Relaxed point defects in Ti7Sn3O20 (Cmmm)

Each is one defect in a periodic cell, named by the atoms that it adds and removes. Nearby atoms may have rearranged, and its site needn't be the most stable one. Unless it was free, the lattice is the bulk crystal's, which may come from another functional.

Tc in place of one Sn atom (O80Sn11TcTi28, charge +3), loosely relaxed in r2SCAN:
120
Lattice="6.5727 -6.5723 0 -6.5727 -6.5723 0 0 0 -15.1533" pbc="T T T"
O 0.006 -11.835 -13.706
Ti -0.001 -9.858 -13.688
O -3.287 -8.535 -13.709
O 3.286 -8.545 -13.709
O -0.009 -7.881 -13.706
Ti -3.285 -6.572 -13.715
Ti 3.286 -6.573 -13.702
O -0.009 -5.263 -13.706
O -3.287 -4.61 -13.708
O 3.285 -4.599 -13.708
Ti 0 -3.286 -13.68
O 0.006 -1.309 -13.707
O -1.239 -9.863 -12.13
O 1.238 -9.852 -12.13
Sn -3.286 -9.837 -12.124
Sn -6.572 -6.572 -12.118
O -4.52 -6.572 -12.123
O -2.055 -6.572 -12.124
Sn -0.003 -6.572 -12.117
O 2.046 -6.573 -12.139
O 4.525 -6.573 -12.139
Sn -3.287 -3.306 -12.124
O -1.239 -3.28 -12.129
O 1.239 -3.291 -12.13
Ti -3.29 -6.572 -10.716
Ti 3.286 -6.578 -10.706
Ti -0.001 -9.856 -10.639
O 3.285 -8.545 -10.55
O 3.285 -4.599 -10.551
Ti -0.001 -3.286 -10.633
O 0.037 -11.839 -10.524
O -3.287 -8.496 -10.518
O -0.039 -7.877 -10.522
O -0.037 -5.267 -10.523
O -3.286 -4.647 -10.52
O 0.039 -1.304 -10.524
O -1.329 -9.853 -9.153
O 1.325 -9.863 -9.155
O 1.989 -6.572 -9.152
O 4.584 -6.571 -9.152
O -1.326 -3.29 -9.155
O 1.326 -3.28 -9.152
Ti 3.284 -9.846 -9.1
Ti 0.114 -6.569 -9.077
Ti 6.459 -6.569 -9.082
Ti 3.286 -3.311 -9.11
O -4.534 -6.57 -8.943
O -2.038 -6.57 -8.938
O -0.023 -11.91 -7.579
Sn -0.001 -9.857 -7.58
O 3.284 -8.648 -7.579
O -3.287 -8.521 -7.581
O 0.023 -7.806 -7.579
Tc -3.285 -6.588 -7.578
Sn 3.287 -6.574 -7.579
O 0.021 -5.337 -7.579
O -3.288 -4.614 -7.578
O 3.285 -4.496 -7.579
Sn 0 -3.286 -7.577
O -0.024 -1.233 -7.579
O -4.535 -6.571 -6.213
O -2.038 -6.57 -6.215
Ti 3.293 -9.849 -6.058
Ti 0.114 -6.573 -6.076
Ti 6.459 -6.576 -6.079
O -1.329 -9.852 -6.007
O 1.322 -9.861 -6.002
O 1.99 -6.571 -6.006
O 4.584 -6.571 -6.006
O -1.329 -3.289 -6.005
O 1.324 -3.28 -6.004
Ti 3.287 -3.313 -6.046
O 0.036 -11.838 -4.634
O -3.287 -8.497 -4.64
O 3.285 -8.543 -4.606
O -0.039 -7.875 -4.636
O -0.037 -5.266 -4.634
O -3.289 -4.647 -4.638
O 3.286 -4.597 -4.607
O 0.037 -1.304 -4.634
Ti 0.004 -9.86 -4.525
Ti 3.285 -6.581 -4.45
Ti 0.004 -3.286 -4.517
Ti -3.288 -6.574 -4.447
O -1.24 -9.863 -3.026
O 1.238 -9.852 -3.03
Sn -3.287 -9.836 -3.034
Sn -6.572 -6.572 -3.04
O -4.519 -6.572 -3.035
O -2.055 -6.572 -3.036
Sn -0.003 -6.572 -3.041
O 2.046 -6.572 -3.019
O 4.525 -6.572 -3.018
Sn -3.286 -3.306 -3.034
O -1.239 -3.28 -3.026
O 1.238 -3.291 -3.028
O 0.007 -11.835 -1.452
Ti -0.003 -9.858 -1.48
O -0.009 -7.881 -1.452
Ti 3.286 -6.572 -1.454
O -0.009 -5.263 -1.452
Ti -0.004 -3.286 -1.468
O 0.007 -1.309 -1.451
O -3.287 -8.534 -1.448
O 3.285 -8.545 -1.449
Ti -3.287 -6.572 -1.447
O -3.287 -4.61 -1.449
O 3.285 -4.599 -1.45
O -1.279 -9.862 -0.004
O 1.278 -9.854 -0.002
Ti 3.281 -9.844 -0.003
O -4.563 -6.572 -0.003
O -2.012 -6.572 -0.002
Ti 0.006 -6.573 -0.002
O 2.007 -6.572 -0.002
O 4.563 -6.572 -0.002
Ti 6.568 -6.572 -0.002
O -1.28 -3.282 -0.002
O 1.278 -3.29 -0.001
Ti 3.285 -3.3 -0.002

Tc in place of one Sn atom (O80Sn11TcTi28, charge +1, atomic moments summing to 1.9 μB), loosely relaxed in r2SCAN:
120
Lattice="6.5727 -6.5723 0 -6.5727 -6.5723 0 0 0 -15.1533" pbc="T T T"
O -4.572 -6.572 -15.145
O -0.002 -11.832 -13.708
Ti -0.002 -9.861 -13.683
O -3.279 -8.542 -13.714
O 3.289 -8.547 -13.709
O -0.002 -7.885 -13.712
Ti -3.315 -6.569 -13.666
Ti 3.309 -6.57 -13.706
O -0.002 -5.259 -13.713
O -3.278 -4.602 -13.713
O 3.289 -4.598 -13.709
Ti -0.002 -3.286 -13.683
O -0.002 -1.312 -13.707
O -1.237 -9.863 -12.136
O 1.239 -9.857 -12.143
Sn -3.287 -9.849 -12.125
Sn -6.558 -6.572 -12.116
O -4.513 -6.572 -12.146
O -2.042 -6.572 -12.132
Sn 0.003 -6.572 -12.126
O 2.051 -6.571 -12.141
O 4.533 -6.572 -12.139
Sn -3.287 -3.295 -12.124
O -1.237 -3.281 -12.135
O 1.239 -3.288 -12.143
Ti 3.272 -6.579 -10.679
Ti 0.003 -9.851 -10.639
Ti -3.225 -6.574 -10.616
Ti 0.002 -3.289 -10.638
O 0.034 -11.834 -10.531
O -3.297 -8.524 -10.546
O 3.29 -8.541 -10.55
O -0.002 -7.889 -10.546
O -0.003 -5.256 -10.545
O -3.295 -4.619 -10.545
O 3.291 -4.599 -10.548
O 0.036 -1.31 -10.529
O -1.318 -9.854 -9.16
O 1.324 -9.864 -9.153
O 1.978 -6.571 -9.156
O -1.318 -3.29 -9.161
O 1.325 -3.28 -9.151
O -1.987 -6.575 -9.123
Ti 0.029 -6.57 -9.08
O 4.603 -6.571 -9.149
Ti 6.508 -6.568 -9.084
Ti -3.287 -3.291 -9.095
Ti 3.286 -3.293 -9.103
O -4.532 -6.568 -9.04
O -0.013 -11.908 -7.575
Sn 0 -9.857 -7.579
O 3.284 -8.646 -7.579
O -3.288 -8.546 -7.579
O 0.011 -7.807 -7.581
Tc -3.287 -6.585 -7.579
Sn 3.284 -6.574 -7.579
O 0.011 -5.336 -7.582
O -3.288 -4.593 -7.579
O 3.284 -4.497 -7.578
Sn -0.001 -3.285 -7.579
O -0.013 -1.235 -7.576
O -2.042 -6.568 -6.117
Ti 0.061 -6.572 -6.073
Ti 6.539 -6.574 -6.077
Ti -3.279 -3.292 -6.063
Ti 3.293 -3.293 -6.053
O -1.329 -9.852 -6.009
O 1.313 -9.862 -5.994
O -4.588 -6.574 -6.035
O 1.967 -6.571 -6.008
O 4.592 -6.571 -6.004
O -1.329 -3.291 -6.007
O 1.313 -3.281 -5.995
O 0 -11.827 -4.612
O -3.278 -8.523 -4.611
O 3.281 -8.54 -4.608
O -0.038 -7.882 -4.628
O -0.036 -5.261 -4.627
O -3.279 -4.619 -4.612
O 3.28 -4.599 -4.61
O -0.001 -1.316 -4.611
Ti 0.007 -9.864 -4.52
Ti -3.351 -6.575 -4.544
Ti 3.298 -6.58 -4.479
Ti 0.007 -3.282 -4.519
O -1.239 -9.86 -3.011
O 1.237 -9.853 -3.026
Sn -3.286 -9.849 -3.035
O -4.531 -6.572 -3.025
O -2.06 -6.572 -3.012
Sn -0.015 -6.572 -3.043
O 2.039 -6.572 -3.019
O 4.521 -6.571 -3.017
Sn 6.569 -6.571 -3.032
Sn -3.286 -3.296 -3.035
O -1.239 -3.285 -3.011
O 1.237 -3.29 -3.025
Ti -0.01 -9.858 -1.475
O 0.002 -7.883 -1.451
Ti -3.255 -6.569 -1.494
Ti 3.265 -6.57 -1.452
O 0.002 -5.26 -1.451
Ti -0.01 -3.289 -1.474
O 0.002 -11.831 -1.445
O -3.293 -8.543 -1.443
O 3.284 -8.548 -1.449
O -3.293 -4.602 -1.444
O 3.284 -4.597 -1.449
O 0.002 -1.313 -1.445
O -1.277 -9.859 -0.005
O 1.282 -9.857 0.001
Ti 3.273 -9.852 -0.002
Ti -6.534 -6.575 -0.001
O -2.001 -6.572 -0.012
Ti -0.036 -6.575 -0.003
O 2.01 -6.572 -0.001
O 4.562 -6.573 -0.005
O -1.278 -3.285 -0.005
O 1.282 -3.287 0.001
Ti 3.273 -3.285 -0.001

Tc in place of one Sn atom (O80Sn11TcTi28, charge -1, atomic moments summing to 1.9 μB), loosely relaxed in r2SCAN:
120
Lattice="6.5727 -6.5723 0 -6.5727 -6.5723 0 0 0 -15.1533" pbc="T T T"
O -2.016 -6.572 -15.15
Ti -3.29 -3.299 -15.151
Ti 3.286 -3.3 -15.151
O -4.575 -6.572 -15.141
O 4.578 -6.572 -15.138
Ti 6.57 -6.573 -14.979
O 0.002 -11.769 -13.668
Ti -0.004 -9.816 -13.682
O -3.299 -8.545 -13.71
O 3.299 -8.546 -13.711
O 0.001 -7.871 -13.707
Ti -3.287 -6.581 -13.682
Ti 3.293 -6.581 -13.686
O 0.001 -5.277 -13.707
O -3.299 -4.596 -13.712
O 3.299 -4.596 -13.711
Ti -0.003 -3.332 -13.686
O 0.002 -1.378 -13.668
Tc -0.002 -0.001 -12.156
Sn -3.284 -9.858 -12.122
O -1.243 -9.814 -12.144
O 1.244 -9.814 -12.143
O -4.556 -6.574 -12.145
O -2.061 -6.573 -12.149
Sn 0 -6.574 -12.124
O 2.062 -6.574 -12.148
O 4.556 -6.574 -12.148
Sn -3.285 -3.286 -12.122
O -1.243 -3.333 -12.145
O 1.245 -3.333 -12.143
Ti -3.308 -6.571 -10.652
Ti 3.297 -6.571 -10.653
Ti 0.005 -3.305 -10.652
O -0.001 -11.796 -10.595
Ti 0.006 -9.841 -10.649
O -3.296 -8.54 -10.551
O 3.297 -8.541 -10.55
O 0 -7.883 -10.554
O 0 -5.266 -10.554
O -3.296 -4.608 -10.552
O 3.297 -4.607 -10.552
O -0.001 -1.352 -10.595
Ti 6.569 -6.573 -9.256
O -1.319 -9.855 -9.161
O 1.317 -9.855 -9.162
O -4.606 -6.574 -9.173
O -1.974 -6.574 -9.159
O 1.978 -6.574 -9.162
O 4.609 -6.574 -9.171
O -1.32 -3.294 -9.161
O 1.317 -3.293 -9.163
Ti -3.283 -9.858 -9.091
Ti -0.004 -6.572 -9.072
Ti -3.281 -3.285 -9.091
O -0.001 -11.907 -7.584
Sn 0.001 -9.869 -7.581
O -3.291 -8.624 -7.578
O 3.29 -8.624 -7.578
O 0.001 -7.813 -7.577
Sn -3.296 -6.573 -7.587
Sn 3.296 -6.573 -7.588
O 0.001 -5.335 -7.579
O -3.291 -4.523 -7.576
O 3.291 -4.523 -7.576
Sn 0.001 -3.28 -7.582
O 0 -1.241 -7.583
Ti -6.568 -6.575 -6.146
Ti -3.286 -3.289 -6.067
Ti 3.286 -3.289 -6.066
O -1.319 -9.859 -5.997
O 1.32 -9.859 -5.997
O -4.604 -6.573 -5.999
O -1.978 -6.573 -6
Ti 0.002 -6.576 -6.046
O 1.977 -6.573 -6.002
O 4.6 -6.573 -5.997
O -1.319 -3.288 -5.997
O 1.319 -3.288 -5.997
O -0.001 -11.823 -4.589
O -3.286 -8.537 -4.602
O 3.286 -8.538 -4.601
O 0 -7.889 -4.607
O 0 -5.258 -4.606
O -3.286 -4.607 -4.602
O 3.285 -4.607 -4.601
O 0 -1.325 -4.59
Ti 0 -9.897 -4.518
Ti -3.283 -6.574 -4.522
Ti 3.292 -6.574 -4.528
Ti 0 -3.255 -4.519
O -1.241 -9.858 -3.01
O 1.241 -9.858 -3.01
O -4.52 -6.573 -3.005
O -2.051 -6.573 -3.006
Sn 0 -6.574 -3.033
O 2.051 -6.573 -3.002
O 4.521 -6.573 -3.007
Sn -3.286 -3.286 -3.033
O -1.24 -3.289 -3.01
O 1.241 -3.289 -3.01
Sn 3.287 -3.285 -3.034
Sn 0 -0.002 -3.011
Ti 0.001 -9.931 -1.477
Ti -3.3 -6.582 -1.473
Ti 3.291 -6.581 -1.48
Ti 0.001 -3.217 -1.477
O 0 -11.828 -1.439
O -3.292 -8.544 -1.444
O 3.294 -8.544 -1.444
O 0 -7.884 -1.439
O 0 -5.264 -1.439
O -3.292 -4.597 -1.443
O 3.294 -4.597 -1.443
O 0 -1.32 -1.438
O -1.284 -9.849 -0.002
O 1.285 -9.849 -0.002
Ti -0.001 -6.574 -0.045
O 2.018 -6.572 0.001
O -1.285 -3.299 -0.002
O 1.285 -3.299 -0.002

Tc in place of one Sn atom (O80Sn11TcTi28, atomic moments summing to 2.8 μB), loosely relaxed in r2SCAN:
120
Lattice="6.5727 -6.5723 0 -6.5727 -6.5723 0 0 0 -15.1533" pbc="T T T"
Ti 3.28 -3.308 -15.152
O -1.279 -9.867 -15.147
O 1.28 -9.867 -15.148
O -2.008 -6.571 -15.145
O 2.012 -6.571 -15.146
Ti 6.566 -6.572 -15.087
O -1.279 -3.282 -15.147
O 1.28 -3.282 -15.148
O 0.001 -11.853 -13.682
Ti -0.005 -9.827 -13.68
O -3.292 -8.543 -13.71
O 3.293 -8.543 -13.711
O 0.001 -7.887 -13.703
Ti -3.289 -6.586 -13.686
Ti 3.287 -6.586 -13.69
O 0.001 -5.26 -13.702
O -3.292 -4.595 -13.712
O 3.293 -4.595 -13.712
Ti -0.005 -3.319 -13.682
O 0.001 -1.295 -13.683
O -2.059 -6.573 -12.151
O 2.061 -6.573 -12.152
Sn -3.285 -9.857 -12.121
O -1.239 -9.851 -12.148
O 1.24 -9.851 -12.146
O -4.553 -6.574 -12.141
Sn 0 -6.574 -12.123
O 4.555 -6.574 -12.141
Sn -3.285 -3.285 -12.121
O -1.239 -3.296 -12.148
O 1.24 -3.296 -12.146
Tc -0.001 -0.002 -12.123
Ti -3.302 -6.57 -10.65
Ti 3.3 -6.57 -10.651
O 0.001 -11.85 -10.59
Ti 0.007 -9.835 -10.645
O -3.286 -8.539 -10.55
O 3.287 -8.539 -10.55
O 0.001 -7.896 -10.561
O 0.001 -5.252 -10.561
O -3.286 -4.608 -10.553
O 3.287 -4.607 -10.553
Ti 0.006 -3.312 -10.646
O 0.001 -1.299 -10.589
O -1.313 -9.872 -9.166
O 1.312 -9.872 -9.168
O -4.605 -6.574 -9.163
O -1.966 -6.573 -9.162
O 1.969 -6.574 -9.164
O 4.607 -6.574 -9.163
O -1.314 -3.277 -9.166
O 1.312 -3.276 -9.168
Ti -0.001 -0.001 -9.155
Ti -3.282 -9.857 -9.091
Ti -0.001 -6.573 -9.067
Ti -3.281 -3.285 -9.092
O 0 -11.911 -7.582
Sn 0.001 -9.865 -7.58
O -3.282 -8.625 -7.58
O 3.282 -8.625 -7.581
O 0.001 -7.811 -7.581
Sn -3.286 -6.573 -7.586
Sn 3.287 -6.573 -7.587
O 0.001 -5.337 -7.581
O -3.282 -4.522 -7.579
O 3.282 -4.522 -7.579
Sn 0.001 -3.283 -7.581
O 0 -1.237 -7.582
Ti -6.567 -6.575 -6.106
Ti -3.286 -3.289 -6.066
Ti 3.287 -3.289 -6.066
O -1.317 -9.861 -5.998
O 1.317 -9.861 -5.997
O -4.605 -6.573 -6.001
O -1.974 -6.573 -5.997
Ti 0.004 -6.575 -6.046
O 1.972 -6.573 -5.999
O 4.601 -6.573 -5.999
O -1.317 -3.286 -5.998
O 1.317 -3.286 -5.998
O 0 -11.823 -4.597
O -3.287 -8.537 -4.602
O 3.287 -8.538 -4.602
O 0 -7.891 -4.606
O 0 -5.256 -4.605
O -3.287 -4.607 -4.602
O 3.287 -4.606 -4.601
O 0 -1.324 -4.597
Ti 0.001 -9.88 -4.522
Ti -3.278 -6.574 -4.526
Ti 3.291 -6.574 -4.529
Ti 0.001 -3.269 -4.522
O -1.238 -9.859 -3.007
O 1.238 -9.859 -3.006
O -4.523 -6.573 -3.003
O -2.047 -6.573 -3.011
Sn 0.001 -6.574 -3.034
O 2.048 -6.573 -3.007
O 4.523 -6.573 -3.006
Sn -3.286 -3.285 -3.034
O -1.238 -3.287 -3.006
O 1.238 -3.287 -3.006
Sn 3.286 -3.285 -3.034
Sn 0 -0.001 -3.026
Ti -0.002 -9.896 -1.48
Ti -3.299 -6.587 -1.483
Ti 3.287 -6.586 -1.486
Ti -0.002 -3.25 -1.48
O 0.001 -11.829 -1.444
O -3.282 -8.543 -1.443
O 3.284 -8.543 -1.443
O 0 -7.881 -1.434
O 0 -5.266 -1.435
O -3.282 -4.595 -1.441
O 3.284 -4.594 -1.441
O 0.001 -1.318 -1.443
O -4.572 -6.571 -0.005
Ti -0.009 -6.573 -0.031
O 4.577 -6.571 -0.004
Ti -3.294 -3.307 0.001

Tc in place of one Sn atom (O80Sn11TcTi28, charge +2, atomic moments summing to 1 μB), loosely relaxed in r2SCAN:
120
Lattice="6.5727 -6.5723 0 -6.5727 -6.5723 0 0 0 -15.1533" pbc="T T T"
O 0.002 -11.832 -13.708
Ti -0.001 -9.858 -13.687
O -3.287 -8.538 -13.718
O 3.286 -8.545 -13.706
O -0.004 -7.883 -13.708
Ti -3.285 -6.57 -13.691
Ti 3.287 -6.572 -13.696
O -0.004 -5.26 -13.708
O -3.287 -4.603 -13.713
O 3.286 -4.599 -13.706
Ti -0.001 -3.286 -13.682
O 0.002 -1.311 -13.708
O -1.24 -9.862 -12.135
O 1.238 -9.851 -12.134
Sn -3.287 -9.835 -12.132
Sn -6.566 -6.571 -12.119
O -4.52 -6.572 -12.13
O -2.054 -6.572 -12.131
Sn -0.007 -6.571 -12.119
O 2.045 -6.574 -12.134
O 4.526 -6.574 -12.135
Sn -3.287 -3.304 -12.126
O -1.238 -3.279 -12.133
O 1.239 -3.289 -12.135
Ti -3.288 -6.573 -10.652
Ti 3.285 -6.591 -10.681
Ti 0.001 -9.855 -10.642
O 3.286 -4.595 -10.552
Ti -0.001 -3.284 -10.638
O 0.022 -11.831 -10.532
O -3.287 -8.517 -10.534
O 3.286 -8.548 -10.546
O -0.029 -7.882 -10.53
O -0.024 -5.259 -10.532
O -3.286 -4.627 -10.538
O 0.027 -1.309 -10.53
O 1.324 -9.867 -9.154
O -1.329 -9.847 -9.151
O 1.977 -6.57 -9.153
O 4.594 -6.569 -9.152
O -1.324 -3.294 -9.154
O 1.328 -3.274 -9.15
Ti 0.056 -6.567 -9.079
Ti 6.514 -6.566 -9.079
Ti -3.288 -3.288 -9.101
Ti 3.287 -3.325 -9.13
O -4.542 -6.566 -9.042
O -2.032 -6.566 -9.04
O -0.015 -11.906 -7.579
Sn -0.001 -9.856 -7.58
O 3.284 -8.66 -7.579
O -3.287 -8.478 -7.579
O 0.014 -7.806 -7.579
Tc -3.287 -6.607 -7.579
Sn 3.285 -6.577 -7.579
O 0.014 -5.334 -7.579
O -3.288 -4.645 -7.578
O 3.285 -4.484 -7.579
Sn 0.001 -3.283 -7.578
O -0.015 -1.234 -7.579
O -4.542 -6.566 -6.116
O -2.032 -6.566 -6.116
Ti 0.056 -6.571 -6.078
Ti 6.514 -6.572 -6.079
Ti -3.282 -3.291 -6.057
O 1.321 -9.866 -6.003
O -1.33 -9.846 -6.009
O 1.977 -6.569 -6.005
O 4.594 -6.57 -6.006
O -1.328 -3.294 -6.006
O 1.326 -3.274 -6.006
Ti 3.289 -3.328 -6.028
O 0.021 -11.831 -4.626
O -3.287 -8.517 -4.624
O 3.285 -8.547 -4.611
O -0.029 -7.881 -4.628
O -0.024 -5.258 -4.627
O -3.288 -4.627 -4.62
O 3.286 -4.595 -4.606
O 0.026 -1.31 -4.628
Ti 0.005 -9.859 -4.52
Ti -3.288 -6.574 -4.507
Ti 3.285 -6.594 -4.477
Ti 0.003 -3.286 -4.515
O -1.24 -9.861 -3.021
O 1.238 -9.851 -3.026
Sn -3.287 -9.835 -3.026
Sn -6.567 -6.571 -3.039
O -4.52 -6.572 -3.027
O -2.054 -6.572 -3.027
Sn -0.007 -6.571 -3.039
O 2.045 -6.574 -3.024
O 4.526 -6.574 -3.023
Sn -3.286 -3.304 -3.032
O -1.238 -3.279 -3.022
O 1.239 -3.289 -3.024
Ti -0.004 -9.858 -1.477
O 3.286 -8.545 -1.451
Ti -3.286 -6.57 -1.47
Ti 3.287 -6.571 -1.461
O 3.286 -4.599 -1.45
Ti -0.004 -3.286 -1.469
O 0.003 -11.832 -1.45
O -3.287 -8.539 -1.44
O -0.003 -7.883 -1.449
O -0.003 -5.26 -1.449
O -3.287 -4.603 -1.444
O 0.003 -1.311 -1.449
O -1.279 -9.862 -0.003
O 1.28 -9.855 -0.002
Ti 3.28 -9.848 -0.002
Ti -6.564 -6.572 -0.002
O -4.566 -6.57 -0.002
O -2.008 -6.57 -0.002
Ti -0.006 -6.572 -0.002
O 2.009 -6.572 -0.002
O 4.562 -6.572 -0.002
O -1.279 -3.282 -0.002
O 1.28 -3.289 -0.001
Ti 3.282 -3.295 -0.002

Tc in place of one Sn atom (O80Sn11TcTi28, charge +3), loosely relaxed in HSE06:
120
Lattice="6.5727 -6.5723 0 -6.5727 -6.5723 0 0 0 -15.1533" pbc="T T T"
O -1.256 -9.883 -15.124
O 1.274 -9.874 -15.133
O -4.593 -6.574 -15.138
O -2.025 -6.573 -15.146
O 4.581 -6.573 -15.122
Ti 6.539 -6.56 -15.104
Ti -3.284 -3.345 -15.144
O -1.254 -3.265 -15.123
O 1.275 -3.274 -15.131
Ti 3.291 -3.345 -15.148
Ti 3.151 -6.608 -13.82
Ti 0.009 -9.761 -13.681
O -3.289 -8.548 -13.712
O 3.303 -8.534 -13.703
O 0.008 -7.872 -13.713
Ti -3.365 -6.617 -13.682
O 0.008 -5.274 -13.711
O -3.287 -4.592 -13.714
O 3.305 -4.607 -13.704
Ti 0.008 -3.386 -13.683
O 0.011 -11.921 -13.539
O 0.011 -1.219 -13.533
O -4.564 -6.573 -12.157
Sn -3.272 -9.86 -12.124
O -1.22 -9.822 -12.142
O 1.245 -9.819 -12.145
O -2.068 -6.572 -12.141
Sn -0.01 -6.574 -12.146
O 2.08 -6.571 -12.14
O 4.657 -6.574 -12.143
Tc 6.397 -6.577 -12.083
Sn -3.272 -3.277 -12.126
O -1.219 -3.321 -12.14
O 1.245 -3.324 -12.144
O 0.028 -11.882 -10.891
O 0.028 -1.262 -10.882
Ti 0.025 -9.695 -10.656
Ti -3.351 -6.563 -10.731
Ti 0.026 -3.453 -10.656
O 3.305 -8.522 -10.562
O 0.012 -7.855 -10.562
Ti 3.123 -6.565 -10.551
O 0.012 -5.291 -10.563
O -3.283 -4.604 -10.553
O 3.305 -4.618 -10.564
O -3.283 -8.535 -10.549
O -1.278 -9.903 -9.196
O 1.305 -9.89 -9.188
O -4.668 -6.569 -9.196
O -1.986 -6.57 -9.154
O 4.66 -6.57 -9.202
O 1.305 -3.254 -9.188
O -1.278 -3.242 -9.196
Ti -3.27 -9.841 -9.094
O 1.979 -6.57 -9.139
Ti -3.269 -3.286 -9.093
Ti -0.137 -6.572 -8.997
Ti 6.566 -6.571 -8.917
O 0.002 -11.917 -7.575
Sn 0.009 -9.854 -7.585
O -3.275 -8.625 -7.601
O 3.296 -8.62 -7.595
O -0.006 -7.803 -7.581
Sn -3.326 -6.57 -7.599
Sn 3.342 -6.57 -7.576
O -0.006 -5.34 -7.581
O -3.275 -4.515 -7.599
O 3.296 -4.52 -7.593
Sn 0.009 -3.29 -7.584
O 0.002 -1.226 -7.576
Ti -3.281 -3.286 -6.063
Ti 3.291 -3.295 -6.064
O -1.298 -9.865 -6
O 1.316 -9.864 -6.003
O -4.602 -6.571 -6.003
O -1.975 -6.571 -6.013
Ti 0.021 -6.573 -6.031
O 1.984 -6.571 -6.01
O 4.619 -6.571 -5.985
O -1.298 -3.277 -6
O 1.316 -3.279 -6.003
Ti -6.536 -6.572 -5.941
O 0.013 -11.836 -4.574
O -3.275 -8.54 -4.607
O 3.288 -8.541 -4.606
O 0.007 -7.878 -4.6
Ti 3.29 -6.576 -4.559
O 0.007 -5.264 -4.601
O -3.275 -4.6 -4.608
O 3.288 -4.6 -4.608
O 0.013 -1.307 -4.575
Ti 0.003 -9.84 -4.517
Ti -3.225 -6.576 -4.545
Ti 0.003 -3.304 -4.516
Sn -3.281 -9.856 -3.028
O -1.221 -9.864 -3.006
O 1.233 -9.863 -3.001
Sn -6.557 -6.572 -2.982
O -4.515 -6.572 -3.001
O -2.051 -6.572 -3.007
Sn 0.012 -6.57 -3.018
O 2.065 -6.572 -3.011
O 4.538 -6.572 -3.013
Sn -3.281 -3.289 -3.028
O -1.221 -3.279 -3.006
O 1.233 -3.28 -3.001
Ti 3.316 -6.617 -1.555
Ti 0.007 -9.882 -1.471
Ti -3.329 -6.615 -1.516
Ti 0.007 -3.251 -1.469
O -0.002 -11.842 -1.395
O -3.277 -8.546 -1.431
O 3.297 -8.543 -1.441
O -0.011 -7.884 -1.434
O -0.01 -5.261 -1.432
O -3.276 -4.594 -1.429
O 3.295 -4.596 -1.436
O -0.001 -1.301 -1.394
Ti -0.154 -6.57 -0.065
O 2.004 -6.577 -0.03

Tc in place of one Sn atom (O80Sn11TcTi28, charge +2, atomic moments summing to 1 μB), loosely relaxed in HSE06:
120
Lattice="6.5727 -6.5723 0 -6.5727 -6.5723 0 0 0 -15.1533" pbc="T T T"
O -4.581 -6.573 -15.15
O -1.261 -9.877 -15.127
O 1.279 -9.867 -15.138
O -2.028 -6.57 -15.135
O 4.571 -6.571 -15.135
Ti -3.288 -3.352 -15.142
O -1.257 -3.266 -15.126
O 1.279 -3.277 -15.136
Ti -0.03 -13.102 -15.05
Ti 3.142 -6.609 -13.811
Ti 0.008 -9.771 -13.684
O -3.293 -8.547 -13.708
O 3.306 -8.533 -13.703
O 0.007 -7.874 -13.703
Ti -3.342 -6.626 -13.679
O 0.007 -5.27 -13.707
O -3.291 -4.59 -13.711
O 3.307 -4.606 -13.705
Ti 0.008 -3.334 -13.687
O 0.025 -11.889 -13.593
O 0.026 -1.253 -13.586
O -4.596 -6.571 -12.158
O 4.701 -6.569 -12.167
Sn -3.272 -9.862 -12.122
O -1.221 -9.841 -12.142
O 1.246 -9.829 -12.14
O -2.086 -6.571 -12.144
Sn -0.014 -6.57 -12.137
O 2.092 -6.57 -12.141
Tc 6.409 -6.582 -12.068
Sn -3.271 -3.274 -12.124
O -1.22 -3.303 -12.141
O 1.247 -3.315 -12.14
O 0.025 -11.912 -10.711
Ti 0.027 -9.751 -10.659
Ti -3.386 -6.559 -10.718
Ti 0.027 -3.398 -10.658
O 0.024 -1.239 -10.716
O -3.288 -8.535 -10.553
O 3.308 -8.52 -10.564
O 0.009 -7.87 -10.564
O 0.009 -5.275 -10.564
O -3.289 -4.604 -10.556
O 3.307 -4.619 -10.566
Ti 3.116 -6.564 -10.524
O -1.289 -9.889 -9.189
O 1.313 -9.877 -9.184
O -4.63 -6.569 -9.177
O -1.989 -6.569 -9.155
O 4.627 -6.569 -9.188
O -1.289 -3.253 -9.189
O 1.312 -3.265 -9.184
Ti -3.266 -9.837 -9.09
O 1.977 -6.569 -9.132
Ti -3.267 -3.284 -9.087
Ti -0.01 -13.132 -9.011
Ti -0.151 -6.573 -9.018
O 0.003 -11.916 -7.591
Sn 0.009 -9.86 -7.586
O -3.273 -8.626 -7.596
O 3.294 -8.619 -7.59
O -0.008 -7.803 -7.584
Sn -3.321 -6.569 -7.587
Sn 3.345 -6.569 -7.561
O -0.008 -5.339 -7.584
O -3.273 -4.512 -7.594
O 3.294 -4.519 -7.589
Sn 0.008 -3.28 -7.586
O 0.003 -1.223 -7.592
Ti -3.28 -3.287 -6.063
Ti 3.287 -3.296 -6.066
O -1.301 -9.864 -6
O 1.319 -9.861 -6.004
Ti -6.533 -6.582 -6.004
O -4.603 -6.571 -6.002
O -1.977 -6.57 -6.01
Ti 0.017 -6.571 -6.035
O 1.986 -6.57 -6.005
O 4.62 -6.571 -5.978
O -1.301 -3.277 -6
O 1.318 -3.28 -6.004
O 0.015 -11.834 -4.586
O -3.276 -8.538 -4.607
O 3.289 -8.54 -4.604
O 0.008 -7.879 -4.606
O 0.008 -5.264 -4.603
O -3.277 -4.6 -4.608
O 3.289 -4.599 -4.607
O 0.015 -1.306 -4.584
Ti 0.001 -9.864 -4.525
Ti -3.215 -6.576 -4.531
Ti 3.277 -6.575 -4.548
Ti 0.002 -3.287 -4.516
Sn -3.281 -9.854 -3.033
O -1.223 -9.863 -3.009
O 1.235 -9.86 -3.003
Sn -6.556 -6.565 -2.995
O -4.51 -6.57 -2.999
O -2.05 -6.572 -3.01
Sn 0.013 -6.576 -3.021
O 2.068 -6.572 -3.011
O 4.537 -6.57 -3.011
Sn -3.28 -3.29 -3.031
O -1.222 -3.28 -3.011
O 1.236 -3.281 -3.005
Ti 0.009 -9.881 -1.478
Ti -3.347 -6.618 -1.5
Ti 3.341 -6.626 -1.543
Ti 0.008 -3.207 -1.474
O 0.001 -11.838 -1.406
O -3.277 -8.547 -1.433
O 3.299 -8.543 -1.443
O -0.011 -7.882 -1.429
O -0.011 -5.265 -1.432
O -3.274 -4.591 -1.43
O 3.295 -4.592 -1.438
O 0.001 -1.306 -1.416
Ti -0.143 -6.539 -0.059
O 2.006 -6.575 -0.024
Ti 3.295 -3.353 0
